Relaxed structures: amorphous Zr56Ti33Bi11 oxide

A learned potential made each cell by melting and quenching, and DFT then relaxed it at 0 K.

A cell of the glass, with its volume free (Bi4O66Ti11Zr19), relaxed in r2SCAN+rVV10:
100
Lattice="10.8922 0 0 0 10.8922 0 0 0 10.8922" pbc="T T T"
O 2.095 0.726 0.005
O 1.016 3.535 0.037
O 3.72 4.535 0.075
O 9.086 9.72 0.064
O 6.561 8.853 0.541
O 10.184 7.208 0.598
Ti 8.441 8.006 0.558
O 3.974 2.09 0.861
O 6.497 4.272 0.911
Ti 6.453 0.189 1.119
Zr 3.215 6.404 1.17
Zr 10.844 10.432 1.258
O 4.803 10.561 1.436
O 6.513 1.895 1.836
Zr 4.934 3.56 1.818
Zr 2.925 0.532 1.92
Zr 8.348 3.124 1.939
O 8.72 5.186 1.899
O 1.806 9.611 1.885
Bi 10.816 5.518 1.98
O 9.098 1.093 2.081
O 7.768 7.51 2.214
O 1.645 7.078 2.336
O 0.86 0.94 2.437
O 4.011 7.938 2.355
O 3.687 5.085 2.614
Zr 5.984 8.431 2.595
O 7.113 10.216 2.644
O 10.311 3.376 2.869
O 9.972 9.443 2.88
O 2.736 2.282 3.229
Ti 2.336 8.497 3.242
Zr 7.917 5.956 3.644
O 5.933 6.491 3.605
Zr 8.789 10.839 3.647
O 7.62 3.82 3.741
O 3.405 10.258 3.7
O 10.005 6.537 3.775
O 5.036 3.477 3.949
Zr 0.627 2.282 3.976
Zr 4.356 5.545 4.547
O 5.866 9.149 4.632
O 0.996 8.627 4.666
Ti 3.555 2.475 4.838
O 3.054 7.035 4.832
O 8.042 7.935 4.788
O 10.301 0.975 4.854
Ti 10.086 8.064 4.875
Ti 4.499 10.262 5.183
O 7.603 0.667 5.307
O 4.782 1.206 5.299
Bi 6.735 2.763 5.515
O 0.447 4.05 5.479
O 3.28 4.13 5.671
O 8.146 5.631 5.734
O 9.209 9.697 5.711
O 1.99 1.99 5.77
Ti 7.31 9.117 6.039
O 3.266 9.303 6.143
O 8.935 2.848 6.194
O 5.614 5.292 6.168
O 10.682 7.114 6.35
Zr 1.866 7.631 6.396
Zr 9.721 4.661 6.51
Zr 9.283 0.809 6.66
O 5.519 10.126 6.905
Zr 1.804 3.656 7.086
Ti 6.9 5.933 7.21
O 6.985 7.81 7.331
O 2.221 5.894 7.459
O 7.872 10.463 7.836
O 6.064 1.958 7.968
Ti 3.869 9.453 7.954
O 0.013 4.299 8.147
O 8.146 4.789 8.09
O 1.857 8.849 8.136
O 10.38 10.598 8.138
O 4.246 7.617 8.249
O 3.227 0.189 8.434
Ti 6.237 0.275 8.426
O 9.028 1.819 8.556
O 1.276 2.077 8.633
O 3.308 3.759 8.55
O 5.817 5.639 8.85
Zr 3.652 5.759 9.048
Zr 1.34 10.825 9.099
O 5.254 9.755 9.316
Ti 9.013 0.128 9.53
Bi 6.945 3.695 9.61
Bi 0.332 7.511 9.563
Zr 5.981 7.857 9.642
Zr 10.449 2.941 9.654
O 7.907 7.231 9.941
O 7.173 0.571 10.177
Zr 2.688 2.747 10.275
O 2.05 6.492 10.292
O 10.441 0.919 10.472
O 0.764 9.369 10.457
O 8.851 3.397 10.798
O 4.631 6.969 10.766

A cell of the glass, with its volume free (Bi4O66Ti11Zr19), relaxed in r2SCAN+rVV10:
100
Lattice="10.7656 0 0 0 10.7656 0 0 0 10.7656" pbc="T T T"
O 2.637 1.951 0.007
O 5.294 2.344 0.115
O 7.331 7.007 0.162
Bi 9.329 10.691 0.167
O 3.267 10.284 0.282
O 5.83 4.706 0.386
O 8.465 4.122 0.597
O 2.043 7.377 0.555
Zr 3.885 3.77 0.963
O 1.807 4.198 1.085
Ti 5.698 6.58 1.052
Zr 6.98 2.843 1.241
O 4.914 8.322 1.212
O 10.557 5.611 1.421
Zr 2.313 0.599 1.747
Zr 10.275 3.532 1.679
O 0.782 9.911 1.744
O 8.069 10.038 1.74
O 3.864 5.65 1.837
Bi 8.87 6.942 1.851
Zr 5.901 9.956 1.904
Zr 1.827 6.004 2.038
O 0.792 1.919 2.212
O 6.249 1.21 2.348
O 3.607 2.213 2.323
O 8.754 2.152 2.346
O 6.572 6.624 2.692
O 5.889 3.811 2.815
O 4.061 10.364 2.811
O 0.246 7.527 3.187
O 8.611 5.029 3.389
Ti 0.652 9.429 3.454
Zr 8.159 0.563 3.608
O 1.864 0.293 3.827
O 0.162 3.748 3.78
Zr 4.972 2.272 3.897
O 6.653 9.932 3.898
Ti 1.387 2.31 4.027
O 2.048 5.751 4.035
O 2.323 8.522 4.064
O 9.818 10.139 4.073
Zr 6.485 5.277 4.243
Ti 3.441 9.881 4.524
O 2.991 2.927 4.626
O 6.897 1.779 4.697
Ti 9.488 4.445 4.885
Ti 0.992 6.975 4.912
O 4.53 0.721 5.193
O 5.307 6.47 5.301
O 5.441 3.696 5.44
O 4.821 9.055 5.45
O 0.324 8.612 5.621
O 0.88 1.774 5.669
O 9.213 2.736 5.675
O 7.806 4.821 5.762
O 10.551 5.716 5.806
Ti 6.158 10.533 5.784
O 8.145 10.73 5.805
Bi 3.356 5.039 5.882
Ti 9.461 9.462 6.13
O 2.191 7.07 6.365
O 2.512 10.308 6.36
Zr 7.253 2.874 6.468
Bi 3.069 1.539 6.884
O 8.582 8.15 6.91
Zr 5.191 7.691 7.022
O 6.164 1.261 7.08
Zr 10.399 1.651 7.21
Zr 1.636 8.801 7.392
O 6.262 9.562 7.432
O 10.502 10.339 7.395
O 1.764 4.448 7.466
O 4.329 5.851 7.615
Ti 0.198 5.431 7.799
O 8.488 1.787 8.052
O 10.338 3.612 8.067
O 0.049 7.369 8.165
O 3.671 8.474 8.192
O 6.581 6.839 8.295
O 1.367 1.733 8.351
O 6.878 3.827 8.411
O 4.307 0.737 8.559
Zr 6.82 0.334 8.815
O 9.103 5.585 8.827
Zr 8.377 7.499 8.888
Zr 5.381 5.114 9.102
O 8.224 9.704 9.345
Zr 8.754 3.558 9.403
O 1.536 8.868 9.445
Zr 1.575 3.452 9.551
O 0.937 5.512 9.578
O 3.598 4.08 9.655
Ti 0.594 7.339 10.029
O 4.651 6.739 10.137
Ti 4.212 0.968 10.272
Zr 3.516 8.397 10.279
O 7.856 1.595 10.449
O 10.545 2.87 10.505
O 5.781 10.541 10.547
O 9.784 7.94 10.66

A cell of the glass, with its volume free (Bi4O66Ti11Zr19), relaxed in r2SCAN+rVV10:
100
Lattice="10.8584 0 0 0 10.8584 0 0 0 10.8584" pbc="T T T"
O 2.638 9.148 0.074
Zr 6.627 5.223 0.176
O 10.733 9.051 0.386
O 8.604 0.508 0.453
O 1.92 6.663 0.474
O 2.823 1.463 0.616
Bi 9.584 2.827 0.672
Zr 9.202 7.559 0.745
Ti 7.265 10.27 0.843
Zr 4.029 10.517 0.769
O 10.46 4.745 1.114
O 2.241 3.945 1.329
Ti 1.456 8.446 1.275
O 5.273 8.969 1.274
Ti 1.17 5.384 1.633
O 7.884 6.245 1.58
Zr 10.299 10.704 1.628
O 4.99 5.744 1.718
O 4.444 2.858 1.934
O 8.69 9.247 1.923
O 10.829 7.199 2.065
O 0.394 1.822 2.273
O 1.209 9.999 2.318
O 6.892 0.125 2.547
O 8.74 2.429 2.622
O 2.907 8.218 2.605
O 3.61 0.315 2.723
Zr 2.474 2.111 2.707
Zr 4.835 7.666 2.771
O 6.701 4.075 3.096
Ti 4.823 4.214 3.064
O 1.388 5.695 3.436
O 6.735 8.004 3.39
Zr 7.473 6.016 3.614
Zr 6.995 1.876 3.663
O 9.614 10.856 3.669
O 3.136 3.757 3.911
Zr 7.985 9.603 3.925
Ti 0.03 7.027 4.003
Zr 2.574 9.849 3.993
Zr 10.264 1.968 4.185
O 5.182 5.953 4.197
O 9.138 7.675 4.337
O 1.678 0.932 4.407
O 8.995 4.993 4.375
O 1.018 8.442 4.402
O 5.29 2.566 4.524
O 4.478 9.046 4.568
O 0.54 3.446 4.732
O 6.822 0.19 4.994
O 8.337 2.403 5.225
Zr 1.891 4.779 5.309
O 0.436 6.323 5.666
O 7.26 6.343 5.727
O 3.059 6.665 5.894
O 7.602 8.97 5.897
O 10.46 1.134 6.143
O 2.244 9.87 6.081
Zr 8.251 4.435 6.165
Zr 5.1 6.03 6.222
Zr 5.633 9.708 6.174
Ti 1.421 0.753 6.388
Ti 8.776 7.591 6.386
Zr 4.953 2.588 6.504
Zr 1.558 7.908 6.483
O 6.242 4.262 6.601
O 3.743 4.351 6.578
O 4.676 0.502 6.797
O 2.497 2.156 6.761
O 10.371 8.551 6.791
Ti 8.613 1.558 7.118
O 1.22 4.551 7.34
O 9.196 5.839 7.286
O 5.383 7.736 7.253
O 6.74 1.788 7.516
O 9.123 3.202 7.659
Ti 2.573 3.702 8.06
O 8.203 8.033 8.114
O 1.071 0.096 8.19
O 8.903 0.264 8.271
O 6.092 9.828 8.357
O 1.693 7.655 8.453
O 4.33 2.594 8.636
Bi 10.225 9.528 8.789
Zr 5.411 0.811 8.864
Ti 6.685 8.162 8.943
Bi 10.119 5.028 9.031
O 1.777 2.714 9.47
O 3.184 4.908 9.46
O 3.596 0.14 9.557
O 6.078 6.539 9.673
Bi 3.266 7.128 9.716
Ti 1.783 0.907 9.752
O 9.829 6.95 9.877
O 8.326 4.392 10.303
O 7.608 8.728 10.544
O 0.326 0.654 10.722
O 5.623 3.615 10.683
Zr 3.679 3.304 10.78
O 5.837 0.406 10.856

A cell of the glass, with its volume free (Bi4O66Ti11Zr19), relaxed in r2SCAN+rVV10:
100
Lattice="10.7059 0 0 0 10.7059 0 0 0 10.7059" pbc="T T T"
Zr 4.201 2.735 0.098
O 9.971 7.042 0.097
Ti 1.082 7.277 0.131
Zr 5.829 10.625 0.203
O 3.111 6.958 0.538
Ti 8.824 0.659 0.646
O 2.614 1.658 0.683
O 4.567 9.098 0.765
O 8.183 2.468 0.912
O 8.019 5.488 0.875
Ti 6.207 5.277 1.007
O 10.576 1.407 1.149
Zr 1.141 10.374 1.127
O 0.903 5.857 1.385
O 5.373 1.571 1.552
O 4.467 4.383 1.616
Ti 9.75 5.598 1.594
O 7.497 0.013 1.716
O 1.132 3.364 1.94
O 1.274 8.265 1.897
Zr 2.468 4.847 2.044
Zr 3.424 8.213 2.27
O 2.713 10.154 2.408
O 6.744 4.091 2.469
Zr 6.976 2.16 2.72
O 5.985 6.396 2.715
O 10.336 10.038 2.725
O 9.52 4.266 2.912
O 9.784 6.821 3.012
O 7.721 8.488 2.956
Zr 10.626 2.444 3.248
O 3.428 6.33 3.193
O 8.817 1.49 3.439
O 4.979 8.725 3.545
Zr 5.198 4.718 3.705
Zr 0.233 8.339 3.785
Zr 8.242 10.232 3.851
O 3.3 3.938 4.009
Ti 6.578 7.647 3.954
Bi 4.288 0.088 4.05
O 1.62 1.725 4.098
O 1.071 5.352 4.089
O 6.482 0.628 4.229
O 6.153 3.124 4.572
Zr 9.794 5.358 4.728
O 2.174 8.179 4.67
O 10.314 3.288 5.136
Zr 2.652 5.921 5.11
O 7.888 6.459 5.096
O 9.593 9.442 5.117
Ti 2.543 2.649 5.369
O 4.945 5.89 5.424
O 10.444 7.153 5.507
O 7.001 8.954 5.451
O 4.051 1.733 5.802
O 4.167 9.661 5.939
Ti 6.201 2.078 6.131
O 2.528 4.305 6.443
Zr 8.763 7.977 6.375
O 8.095 2.007 6.477
Ti 2.668 8.573 6.558
O 1.441 1.967 6.773
O 2.432 6.801 6.93
O 9.814 4.991 6.972
Zr 10.233 2.803 7.101
Zr 5.81 9.258 7.247
O 6.287 0.486 7.306
O 5.728 3.218 7.331
Bi 6.11 5.386 7.308
O 1.376 9.577 7.263
O 6.972 7.523 7.64
O 9.973 0.87 7.811
O 8.508 9.689 7.858
Ti 8.085 0.857 8.033
O 3.964 8.553 8.042
Bi 2.902 0.953 8.125
O 9.811 7.563 8.206
Zr 2.591 4.869 8.412
O 0.625 3.801 8.606
O 4.388 5.827 8.632
Ti 10.147 5.563 8.708
Zr 10.634 9.843 8.685
O 8.676 2.771 8.821
O 3.265 2.929 8.826
O 8.297 5.515 9.073
O 1.224 6.22 9.234
O 5.977 9.189 9.373
O 1.13 0.839 9.526
O 4.754 1.042 9.75
Bi 8.003 7.669 9.737
O 7.609 0.59 9.889
Zr 4.436 7.72 9.854
Ti 8.196 3.775 10.243
O 1.432 9.024 10.161
O 6.227 3.914 10.4
Zr 1.014 2.782 10.58
O 6.019 6.752 10.567
O 9.803 9.988 10.573
O 2.544 4.229 10.664
O 10.032 4.268 10.665

A cell of the glass, with its volume free (Bi2O65Ti12Zr19), relaxed in r2SCAN+rVV10:
98
Lattice="10.5966 0 0 0 10.5966 0 0 0 10.5966" pbc="T T T"
O 0.572 0.176 0.058
O 2.659 8.674 0.142
O 4.621 7.057 0.243
O 3.249 0.766 0.364
O 7.95 9.111 0.549
Bi 0.359 7.391 0.659
Ti 6.465 8.138 0.726
Zr 10.274 1.784 0.807
O 3.477 3.814 0.795
Ti 8.251 5.413 0.789
O 5.421 1.691 1.17
O 6.473 4.497 1.244
O 1.136 5.354 1.257
Zr 7.247 2.5 1.491
O 5.125 9.379 1.502
O 8.979 3.863 1.574
Ti 4.28 0.381 2.018
Zr 3.608 7.97 1.995
O 9.307 6.38 2.102
O 0.828 2.73 2.161
O 8.896 1.254 2.311
O 6.735 7.243 2.329
O 1.665 7.692 2.527
O 4.042 5.991 2.556
Ti 3.479 4.194 2.736
O 2.871 9.916 2.702
Zr 10.592 4.747 2.903
O 3.462 2.228 3.117
O 10.088 8.848 3.41
O 6.948 2.504 3.549
O 5.283 0.45 3.57
O 0.707 0.468 3.691
Ti 1.325 9.199 3.657
O 1.994 4.322 3.788
O 4.911 4.106 3.927
Zr 5.701 6.06 3.88
Zr 9.237 0.211 3.992
Zr 8.697 7.362 3.962
O 7.758 9.471 3.987
Zr 1.614 2.211 4.084
O 7.674 5.195 4.141
O 4.446 8.139 4.057
O 9.927 3.398 4.253
O 10.402 6.089 4.504
Ti 8.072 3.388 4.687
Zr 5.905 9.48 4.717
Zr 5.102 2.138 4.845
O 6.831 7.449 5.02
O 1.86 8.624 5.249
O 3.124 1.112 5.396
O 8.758 1.595 5.425
O 4.697 6.116 5.677
O 10.141 10.216 5.92
O 5.821 0.585 5.985
O 6.739 3.234 6.015
O 9.187 7.693 5.957
O 1.155 2.528 6.15
Zr 3.459 7.852 6.225
O 4.087 3.081 6.588
O 2.296 6.178 6.627
Zr 0.17 6.28 6.596
O 5.202 8.937 6.592
Zr 10.151 1.408 6.979
Ti 2.683 1.751 7.031
Zr 3.961 5.004 7.198
Bi 7.029 6.927 7.235
Ti 9.641 9.022 7.24
O 8.919 5.502 7.347
O 1.378 0.663 7.843
O 8.987 2.855 7.83
Ti 5.385 10.382 7.845
O 0.243 7.869 7.871
O 5.929 4.896 7.994
O 4.55 6.999 7.999
O 7.951 8.78 8.029
Zr 6.95 3.04 8.063
O 0.649 4.812 8.117
O 2.845 8.779 8.166
O 3.897 0.707 8.325
O 6.755 1.015 8.271
O 9.521 0.037 8.392
Ti 9.536 4.448 8.808
O 2.642 2.792 9.088
O 3.581 5.208 9.226
Ti 3.316 7.371 9.382
O 5.88 9.502 9.394
Zr 2.197 10.324 9.529
Zr 7.85 10.353 9.532
O 5.458 3.051 9.559
O 7.767 4.213 9.662
O 1.684 6.576 9.723
O 0.038 3.243 10.015
Zr 1.71 4.505 10.013
Zr 5.543 5.169 10.1
O 9.62 5.822 10.179
Ti 3.964 2.362 10.311
O 7.027 6.623 10.264
O 8.24 1.521 10.545

A cell of the glass, with its volume free (Bi4O66Ti11Zr19), relaxed in r2SCAN+rVV10:
100
Lattice="10.759 0 0 0 10.759 0 0 0 10.759" pbc="T T T"
Zr 8.304 3.143 0.025
O 3.784 0.61 0.196
Zr 0.673 4.13 0.193
Bi 5.494 8.611 0.2
O 6.595 10.614 0.339
Zr 5.358 1.782 0.657
O 10.489 5.866 0.73
O 7.838 4.98 0.853
Bi 2.55 9.852 1.251
O 9.918 3.197 1.485
Ti 8.947 6.482 1.636
O 7.307 2.067 1.746
O 5.493 3.654 1.699
Zr 8.446 0.293 1.756
O 1.993 4.183 1.836
Ti 5.889 5.545 1.784
O 4.129 6.242 1.835
O 4.529 9.52 2.04
O 10.122 10.042 2.093
O 6.999 6.882 2.273
O 1.483 1.078 2.433
O 7.226 9.821 2.731
O 4.498 1.544 2.776
Ti 2.791 5.699 2.893
O 9.313 7.756 2.947
Zr 2.572 2.575 3.036
Ti 9.688 3.328 3.274
O 9.251 5.246 3.297
O 1.294 6.659 3.335
O 9.411 1.331 3.425
Zr 6.041 2.862 3.551
Zr 0.42 10.587 3.638
O 3.586 4.232 3.825
O 6.049 4.918 3.806
O 2.349 9.629 3.767
Zr 5.277 10.315 3.769
O 0.534 3.334 4.123
Ti 7.911 8.653 4.056
O 6.634 1.03 4.342
O 8.013 3.229 4.302
O 3.596 6.655 4.462
Zr 10.379 6.66 4.557
O 6.094 8.681 4.607
O 0.177 8.746 4.852
O 2.531 1.986 4.958
Zr 7.612 5.317 5.113
O 8.297 7.249 5.213
Zr 2.333 8.204 5.219
Ti 4.387 5.21 5.324
O 8.614 9.953 5.264
Zr 8.415 1.282 5.41
O 0.028 0.645 5.535
O 4.37 0.008 5.557
O 5.121 2.944 5.693
O 9.59 5.274 5.881
O 5.858 6.135 6.05
Zr 0.844 2.569 6.128
O 1.119 6.715 6.06
Ti 3.891 1.578 6.26
O 9.598 2.591 6.492
O 3.086 4.827 6.461
O 7.445 4.105 6.694
O 3.764 8.067 6.74
Zr 10.491 9.663 6.714
Bi 5.901 8.187 6.923
O 1.674 9.347 6.94
O 7.352 1.267 7.201
O 2.22 1.798 7.406
O 0.62 4.144 7.444
Zr 9.296 4.3 7.699
Zr 6.188 2.971 7.843
Zr 1.826 5.735 7.757
O 4.605 1.596 8.007
O 9.328 8.601 7.969
O 10.171 0.395 8.187
O 4.908 4.432 8.273
Zr 2.957 8.694 8.635
O 6.647 7.099 8.683
O 9.254 6.085 8.752
O 3.477 6.544 8.814
O 1.008 7.407 8.832
O 4.926 9.322 8.861
Bi 7.634 0.062 9.083
O 7.54 4.205 9.113
Zr 2.869 1.72 9.382
Ti 10.036 7.753 9.408
O 1.957 10.509 9.369
O 9.912 3.564 9.643
O 2.153 4.555 9.615
Ti 4.138 5.045 9.701
Ti 7.536 6.064 9.731
Ti 0.146 0.316 9.809
O 6.717 2.018 9.75
O 10.454 9.381 10.278
O 1.12 1.975 10.383
O 4.141 3.057 10.36
O 9.075 0.996 10.59
O 5.64 5.75 10.623
O 3.301 8.37 10.676
O 8.478 7.444 10.757
